Relaxed point defects in CoNi7Si8 (P-1)

Each is one defect in a periodic cell, named by the atoms that it adds and removes. Nearby atoms may have rearranged, and its site needn't be the most stable one. Unless it was free, the lattice is the bulk crystal's, which may come from another functional.

One interstitial C atom (CCo4Ni28Si32), relaxed in PBEsol with the lattice free:
65
Lattice="4.1027 -3.7464 -6.7291 -8.1984 7.4717 0.0185 6.8911 7.5336 -0.008" pbc="T T T"
Ni 0.124 6.747 -6.067
Ni 2.968 0.692 -5.855
Si 5.226 0.912 -5.885
Si 0.755 1.545 -5.871
Ni 4.197 3.044 -5.897
Ni -1.129 4.387 -5.949
Ni 6.446 4.462 -5.877
Si 1.161 4.605 -5.904
Si 8.715 4.661 -5.874
Si -3.379 5.251 -5.884
Si 4.211 5.305 -5.866
Ni 7.647 6.806 -5.879
Ni 2.352 8.21 -5.911
Si 4.596 8.432 -5.89
Si 0.14 9.048 -5.903
Ni 3.542 10.528 -5.892
Si 2.325 -0.92 -4.193
Ni -0.73 0.757 -4.212
Si 2.692 2.307 -4.214
Si -1.779 2.882 -4.196
Si 5.772 2.92 -4.207
Ni 0.472 3.116 -4.193
Co -4.835 4.468 -4.195
Co 2.675 4.556 -4.21
Si -1.559 5.768 -4.189
Si 6.184 6.026 -4.193
Si 1.738 6.646 -4.194
Ni -3.612 6.814 -4.201
C -0.122 6.879 -4.208
Ni 3.963 6.871 -4.214
Ni -1.399 8.272 -4.154
Si 2.055 9.754 -4.21
Ni -0.157 10.575 -4.19
Ni 2.967 0.702 -2.566
Co 7.655 6.802 -2.56
Si 0.747 1.513 -2.537
Ni 4.183 3.054 -2.538
Ni -1.135 4.391 -2.454
Ni 6.442 4.46 -2.542
Si 1.15 4.661 -2.51
Si -3.398 5.248 -2.51
Si 4.191 5.305 -2.548
Ni 2.354 8.211 -2.517
Si -2.986 8.394 -2.505
Si 4.603 8.423 -2.53
Si 0.148 9.052 -2.474
Ni 3.545 10.527 -2.512
Si 0.511 12.178 -2.547
Co 0.082 6.777 -2.38
Ni -0.731 0.749 -0.85
Si 2.67 2.244 -0.887
Si 6.184 6.024 -0.896
Si -5.917 6.603 -0.871
Ni 3.945 6.868 -0.856
Si -2.372 10.375 -0.885
Si -1.788 2.859 -0.81
Ni 0.476 3.095 -0.844
Ni -4.828 4.484 -0.81
Ni 2.713 4.524 -0.834
Si -1.426 5.978 -0.822
Si 1.698 6.653 -0.824
Ni -3.641 6.817 -0.85
Ni -1.379 8.253 -0.837
Si 2.073 9.751 -0.824
Ni -0.134 10.617 -0.836
